Relaxed structures: Pm-3m ZrRu(111) on Fm-3m LaH2(111)

3 cells of ZrRu(111) on 4 of LaH2(111), with [11-2] along [10-1]; the film is strained by +0.3% and +0.3% in the plane and −0.2% along its normal. The learned potential PET-MAD placed the film on the substrate, for up to three pairs of terminations. DFT then relaxed up to 6 Å on each side of the interface, with the rest of the substrate held and the rest of the film rigid, and the same atoms of each slab alone.

The interface (32 H, 16 La, 21 Ru and 21 Zr atoms), relaxed in r2SCAN+rVV10:
90
Lattice="7.9914 0 0 -3.9957 6.9207 0 0 0 38.4" pbc="T T F"
H -0.004 2.307 6.836
H 3.992 2.307 6.836
H -2.001 5.767 6.836
H 1.994 5.767 6.836
La 1.997 3.458 7.73
La 5.992 3.458 7.73
La -0.001 6.918 7.73
La 3.994 6.918 7.73
H 1.988 1.149 8.449
H 5.984 1.149 8.449
H -0.009 4.609 8.449
H 3.986 4.609 8.449
H 0 0.002 10.071
H 3.995 0.002 10.071
H -1.998 3.462 10.071
H 1.997 3.462 10.071
La 2 1.153 10.92
La 5.996 1.153 10.92
La 0.002 4.613 10.92
La 3.998 4.613 10.92
H 0 2.307 11.738
H 3.996 2.307 11.738
H -1.998 5.767 11.738
H 1.998 5.767 11.738
H 1.998 1.153 13.369
H 5.994 1.153 13.369
H 0 4.614 13.369
H 3.996 4.614 13.369
La 0.005 2.305 14.185
La 3.992 2.264 14.182
La -1.961 5.788 14.189
La 1.977 5.779 14.191
H 0.02 0.017 14.9
H 5.999 3.437 14.882
H 1.979 3.463 14.902
H 0.001 6.92 15.08
H 3.978 4.637 16.362
H 4.008 2.188 16.59
H 1.877 5.819 16.59
H -1.901 5.862 16.588
H -0.002 2.312 16.666
La 2.059 3.505 17.378
La 5.909 3.53 17.362
La 3.979 6.86 17.38
La 3.999 0.006 17.718
H 6.085 1.121 18.617
H 1.995 1.227 18.623
H -0.059 4.56 18.614
Ru 5.365 2.34 19.718
Ru 1.367 4.565 19.698
Ru -2.695 6.886 19.68
Zr 2.685 2.274 20.442
Zr -1.325 4.588 20.444
Zr 2.65 6.895 20.448
Ru 4 4.592 21.431
Ru 0.009 2.279 21.481
Ru 0.001 6.893 21.461
Zr 5.334 2.279 22.323
Zr 1.335 4.581 22.328
Zr -2.66 6.892 22.318
Ru 2.674 2.274 23.275
Ru -1.335 4.583 23.283
Ru 2.662 6.883 23.274
Zr 0.001 2.277 24.192
Zr 4.002 4.584 24.181
Zr 0.005 6.892 24.205
Ru 5.334 2.281 25.143
Ru 1.338 4.588 25.143
Ru -2.658 6.895 25.143
Zr 2.67 2.281 26.081
Zr -1.326 4.588 26.081
Zr 2.67 6.895 26.081
Ru 0.004 2.278 27.029
Ru 4 4.585 27.029
Ru 0.004 6.892 27.029
Zr 5.332 2.279 27.97
Zr 1.336 4.586 27.97
Zr -2.659 6.893 27.97
Ru 2.667 2.276 28.924
Ru -1.329 4.583 28.924
Ru 2.667 6.89 28.924
Zr 0.004 2.277 29.895
Zr 4 4.584 29.895
Zr 0.004 6.891 29.895
Ru 5.33 2.274 30.638
Ru 1.334 4.581 30.638
Ru -2.662 6.888 30.638
Zr 2.669 2.279 31.581
Zr -1.327 4.586 31.581
Zr 2.669 6.893 31.581

The strained slab of Pm-3m ZrRu(111) alone (21 Ru and 21 Zr atoms), relaxed in r2SCAN+rVV10:
42
Lattice="7.9914 0 0 -3.9957 6.9207 0 0 0 25.6" pbc="T T F"
Ru 5.32 2.286 6.929
Ru 1.325 4.593 6.929
Ru -2.671 6.9 6.929
Zr 2.664 2.292 7.529
Zr -1.331 4.599 7.529
Zr 2.664 6.906 7.529
Ru 0.003 2.298 8.511
Ru 3.998 4.604 8.511
Ru 0.003 6.911 8.511
Zr 5.328 2.293 9.393
Zr 1.332 4.6 9.393
Zr -2.664 6.907 9.393
Ru 2.66 2.286 10.35
Ru -1.336 4.593 10.35
Ru 2.66 6.9 10.35
Zr -0.003 2.289 11.264
Zr 3.993 4.596 11.264
Zr -0.003 6.902 11.264
Ru 5.325 2.289 12.22
Ru 1.329 4.596 12.22
Ru -2.667 6.902 12.22
Zr 2.661 2.289 13.158
Zr -1.335 4.596 13.158
Zr 2.661 6.902 13.158
Ru -0.005 2.286 14.107
Ru 3.991 4.593 14.107
Ru -0.005 6.9 14.107
Zr 5.323 2.287 15.047
Zr 1.327 4.594 15.047
Zr -2.668 6.901 15.047
Ru 2.658 2.283 16.001
Ru -1.338 4.59 16.001
Ru 2.658 6.897 16.001
Zr -0.005 2.285 16.972
Zr 3.991 4.592 16.972
Zr -0.005 6.899 16.972
Ru 5.321 2.281 17.716
Ru 1.325 4.588 17.716
Ru -2.671 6.895 17.716
Zr 2.66 2.286 18.658
Zr -1.336 4.593 18.658
Zr 2.66 6.9 18.658

The interface (32 H, 16 La, 21 Ru and 21 Zr atoms), relaxed in r2SCAN+rVV10:
90
Lattice="7.9914 0 0 -3.9957 6.9207 0 0 0 38.4" pbc="T T F"
H -0.004 2.307 6.785
H 3.992 2.307 6.785
H -2.001 5.767 6.785
H 1.994 5.767 6.785
La 1.997 3.458 7.678
La 5.992 3.458 7.678
La -0.001 6.918 7.678
La 3.994 6.918 7.678
H 1.988 1.149 8.397
H 5.984 1.149 8.397
H -0.009 4.609 8.397
H 3.986 4.609 8.397
H 0 0.002 10.019
H 3.995 0.002 10.019
H -1.998 3.462 10.019
H 1.997 3.462 10.019
La 2 1.153 10.868
La 5.996 1.153 10.868
La 0.002 4.613 10.868
La 3.998 4.613 10.868
H 0 2.307 11.686
H 3.996 2.307 11.686
H -1.998 5.767 11.686
H 1.998 5.767 11.686
H 1.998 1.153 13.318
H 5.994 1.153 13.318
H 0 4.614 13.318
H 3.996 4.614 13.318
La -0.002 2.336 14.105
La 4.034 2.301 14.104
La -2.022 5.742 14.104
La 2.001 5.763 14.15
H -1.995 3.463 14.902
H -0.018 6.893 14.948
H -0.012 0.027 14.951
H 2.036 3.453 14.957
H 4.12 2.213 16.542
H -2.126 5.707 16.546
H 2.001 1.147 16.584
H 0.029 2.444 16.55
H 2.011 5.749 16.593
La -0.089 0.204 17.362
La 2.237 3.413 17.375
La -1.988 3.453 17.354
La -0.131 6.735 17.367
H 5.73 1.154 18.076
H 0.14 4.376 18.064
H 4.143 4.837 18.074
Zr 4.795 1.265 19.96
Zr 0.521 3.55 19.962
Zr 4.682 5.603 19.964
Ru 2.001 1.164 20.741
Ru 2.002 5.775 20.829
Ru -1.991 3.465 20.902
Zr -0.617 1.123 21.664
Zr 3.277 3.438 21.678
Zr -0.66 5.833 21.677
Ru 4.668 1.174 22.659
Ru 0.649 3.465 22.66
Ru -3.316 5.758 22.66
Zr 1.998 1.159 23.559
Zr -1.993 3.465 23.603
Zr 1.999 5.777 23.567
Ru -0.662 1.157 24.523
Ru 3.328 3.471 24.523
Ru -0.657 5.781 24.532
Zr 4.666 1.163 25.445
Zr 0.67 3.47 25.445
Zr -3.325 5.777 25.445
Ru 2.002 1.163 26.383
Ru -1.993 3.47 26.383
Ru 2.002 5.777 26.383
Zr -0.661 1.163 27.34
Zr 3.335 3.47 27.34
Zr -0.661 5.777 27.34
Ru 4.664 1.159 28.273
Ru 0.669 3.466 28.273
Ru -3.327 5.773 28.273
Zr 2.001 1.16 29.205
Zr -1.995 3.467 29.205
Zr 2.001 5.774 29.205
Ru -0.664 1.157 30.08
Ru 3.331 3.464 30.08
Ru -0.664 5.771 30.08
Zr 4.664 1.154 31.093
Zr 0.668 3.461 31.093
Zr -3.327 5.768 31.093
Ru 2.001 1.153 31.662
Ru -1.995 3.46 31.662
Ru 2.001 5.767 31.662

The strained slab of Pm-3m ZrRu(111) alone (21 Ru and 21 Zr atoms), relaxed in r2SCAN+rVV10:
42
Lattice="7.9914 0 0 -3.9957 6.9207 0 0 0 25.6" pbc="T T F"
Zr 4.662 1.164 6.947
Zr 0.668 3.47 6.947
Zr -3.328 5.776 6.947
Ru 1.999 1.161 7.877
Ru -1.997 3.468 7.877
Ru 1.999 5.774 7.877
Zr 7.321 1.152 8.648
Zr 3.325 3.459 8.649
Zr -0.67 5.766 8.648
Ru 4.659 1.155 9.602
Ru 0.663 3.462 9.602
Ru 4.659 5.769 9.602
Zr 1.995 1.157 10.564
Zr -2 3.463 10.564
Zr 1.996 5.771 10.564
Ru -0.668 1.157 11.519
Ru 3.328 3.464 11.519
Ru -0.668 5.771 11.519
Zr 4.661 1.159 12.44
Zr 0.665 3.466 12.44
Zr -3.331 5.773 12.44
Ru 1.997 1.159 13.378
Ru -1.999 3.466 13.378
Ru 1.997 5.773 13.378
Zr -0.666 1.159 14.335
Zr 3.329 3.466 14.335
Zr -0.667 5.773 14.335
Ru 4.659 1.156 15.268
Ru 0.663 3.463 15.268
Ru 4.659 5.77 15.268
Zr 1.996 1.156 16.2
Zr -2 3.463 16.2
Zr 1.996 5.77 16.2
Ru 7.322 1.154 17.075
Ru 3.326 3.461 17.075
Ru -0.67 5.768 17.075
Zr 4.659 1.15 18.088
Zr 0.663 3.457 18.088
Zr 4.659 5.764 18.088
Ru 1.996 1.149 18.657
Ru 5.992 3.456 18.657
Ru 1.996 5.763 18.657
